Relaxed crystal structures

WFeB (Pnma), relaxed in PBE:
{"group": "Pnma", "cell": {"a": 5.84, "b": 3.16, "c": 6.8}, "sites": [["W", "4c", 0.03, 0.25, 0.1725], ["Fe", "4c", 0.1422, 0.25, 0.5585], ["B", "4c", 0.7654, 0.25, 0.6337]]}

WFeB (P-62m), relaxed in r2SCAN:
{"group": "P-62m", "cell": {"a": 5.912, "c": 3.097}, "sites": [["W", "3g", 0.5912, 0, 0.5], ["Fe", "3f", 0.2491, 0, 0], ["B", "2c", "1/3", "2/3", 0], ["B", "1b", 0, 0, 0.5]]}

LaFe4B4 (P42/n), relaxed in r2SCAN:
{"group": "P4_2/n", "origin": 2, "cell": {"a": 7.154, "c": 3.879}, "sites": [["La", "2b", 0.25, 0.25, 0.75], ["Fe", "8g", 0.6174, 0.1364, 0.1395], ["B", "8g", 0.5832, 0.0509, 0.642]]}

CaFe4B4 (P42/n), relaxed in PBE:
{"group": "P4_2/n", "origin": 2, "cell": {"a": 6.972, "c": 3.848}, "sites": [["Ca", "2b", 0.25, 0.25, 0.75], ["Fe", "8g", 0.6199, 0.131, 0.1321], ["B", "8g", 0.5798, 0.0579, 0.6375]]}

SrFe4B4 (P42/n), relaxed in r2SCAN:
{"group": "P4_2/n", "origin": 2, "cell": {"a": 7.191, "c": 3.845}, "sites": [["Sr", "2b", 0.25, 0.25, 0.75], ["Fe", "8g", 0.6194, 0.1326, 0.1326], ["B", "8g", 0.5788, 0.0572, 0.6377]]}
